Crystal record: Sb3Se3O2 (I4/mmm)

This crystal was derived from Bi3Se3O2 (I4/mmm; itself a constructed crystal) by replacing Bi by Sb.

Method
The geometry is from r2SCAN+D3(BJ) (VASP, 520 eV cutoff) under symmetry constraints. Values from rev-vdW-DF2 (VASP) and the machine-learned potential MACE-MPA-0+D3(BJ) follow a separate relaxation.

Computing times, on virtual CPUs of a shared Intel Xeon server
Method | k-points | One run
r2SCAN+D3(BJ) (VASP) | 6×6×6 | 5.2 min on 4 CPUs
rev-vdW-DF2 (VASP) | 6×6×6 | 3.5 min on 8 CPUs
MGGAC (VASP) | 6×6×6 | 4.1 min on 4 CPUs
MACE-MPA-0+D3(BJ) | n/a | under 1 s on 1 CPU
One run is the wall time to compute the 16-atom cell from scratch, at fixed geometry with those k-points, plus any analysis of its bands, orbitals and charges, which differs between methods.

A machine-learned potential finds that this structure, once disturbed, distorts and gains at least 23 meV per atom.

Structure
{"space_group": "I4/mmm (No. 139)", "abc_angstrom": [3.906, 3.906, 43.563], "angles": [90, 90, 90], "sites": [["O", "8g", 0, 0.5, 0.0862], ["Se", "4e", 0, 0, 0.1465], ["Se", "4e", 0, 0, 0.2853], ["Se", "4e", 0, 0, 0.4732], ["Sb", "4e", 0, 0, 0.0585], ["Sb", "4e", 0, 0, 0.2048], ["Sb", "4e", 0, 0, 0.3865]]}

Properties
Property | r2SCAN+D3(BJ) | rev-vdW-DF2 | MACE-MPA-0+D3(BJ)
Formation energy (eV/atom) | −0.652 | −0.673 | −0.728
Volume per atom (Å³) | 20.77 | 21.25 | 20.90

It has no band gap in r2SCAN+D3(BJ).

Stability
At 0 K, MACE-MPA-0+D3(BJ) finds it unstable, with imaginary vibration at the zone centre (down to 86i cm⁻¹).